Relaxed structures: P63/mmc Nd(0001) on Im-3m Nb(110)

5 cells of Nd(0001) on 8 of Nb(110), with [1-100] along [001]; the film is strained by +3.1% and +1.0% in the plane and −2.6% along its normal. The learned potential PET-MAD placed the film on the substrate, for up to three pairs of terminations. DFT then relaxed up to 6 Å on each side of the interface, with the rest of the substrate held and the rest of the film rigid, and the same atoms of each slab alone.

The interface (Nb40Nd20), relaxed in r2SCAN+rVV10:
60
Lattice="-3.8039 -5.3795 0 5.7058 -8.0692 0 0 0 33.6" pbc="T T F"
Nb 0.949 -10.763 6.611
Nb -0.003 -8.073 6.611
Nb 2.85 -8.073 6.611
Nb -0.953 -5.383 6.611
Nb 1.899 -5.383 6.611
Nb -1.904 -2.694 6.611
Nb 0.949 -2.694 6.611
Nb -0.002 -0.004 6.611
Nb 2.851 -12.105 8.837
Nb 1.9 -9.416 8.837
Nb 4.753 -9.416 8.837
Nb -1.904 -6.726 8.837
Nb 0.949 -6.726 8.837
Nb 3.802 -6.726 8.837
Nb -0.002 -4.036 8.837
Nb 2.851 -4.036 8.837
Nb 0.951 -10.759 11.184
Nb 0 -8.069 11.184
Nb 2.853 -8.069 11.184
Nb -0.951 -5.38 11.184
Nb 1.902 -5.38 11.184
Nb -1.902 -2.69 11.184
Nb 0.951 -2.69 11.184
Nb 0 0 11.184
Nb 2.846 -12.1 13.5
Nb -0.95 -9.413 13.495
Nb 1.899 -9.419 13.503
Nb 4.751 -9.402 13.492
Nb -1.908 -6.723 13.495
Nb 0.959 -6.717 13.493
Nb 3.807 -6.722 13.509
Nb -0.004 -4.038 13.499
Nb 2.832 -8.088 15.744
Nb -0.035 -8.003 15.718
Nb -1.873 -2.675 15.707
Nb 0.975 -2.738 15.738
Nb 0.962 -10.768 15.846
Nb 5.659 -8.043 15.819
Nb -1.014 -5.356 15.766
Nb 1.962 -5.413 15.784
Nd 3.168 -11.146 18.52
Nd 0.084 -9.026 18.503
Nd 0.435 -5.222 18.483
Nd 0.923 -1.474 18.506
Nd 3.553 -7.273 18.567
Nd 1.912 -12.929 21.448
Nd 2.253 -9.158 21.434
Nd -0.712 -6.98 21.415
Nd -0.396 -3.191 21.4
Nd 2.622 -5.319 21.459
Nd 3.118 -11.129 24.409
Nd 0.075 -8.977 24.409
Nd 3.499 -7.364 24.409
Nd 0.456 -5.212 24.409
Nd 0.836 -1.446 24.409
Nd 1.84 -12.931 27.165
Nd 2.22 -9.165 27.165
Nd -0.823 -7.013 27.165
Nd 2.601 -5.399 27.165
Nd -0.443 -3.247 27.165

The strained slab of P63/mmc Nd(0001) alone (Nd20), relaxed in r2SCAN+rVV10:
20
Lattice="-3.8039 -5.3795 0 5.7058 -8.0692 0 0 0 21.6" pbc="T T F"
Nd 3.003 -10.766 6.431
Nd -0.064 -8.615 6.429
Nd 3.376 -6.971 6.468
Nd 0.343 -4.845 6.452
Nd 0.705 -1.069 6.452
Nd 2.124 -8.774 9.237
Nd -0.543 -2.849 9.24
Nd 1.754 -12.53 9.258
Nd -0.913 -6.624 9.259
Nd 2.505 -4.997 9.262
Nd 3.008 -10.762 12.298
Nd -0.035 -8.61 12.298
Nd 3.388 -6.996 12.298
Nd 0.345 -4.844 12.298
Nd 0.725 -1.079 12.298
Nd 1.729 -12.563 15.054
Nd 2.11 -8.797 15.054
Nd -0.934 -6.646 15.054
Nd 2.49 -5.032 15.054
Nd -0.553 -2.88 15.054
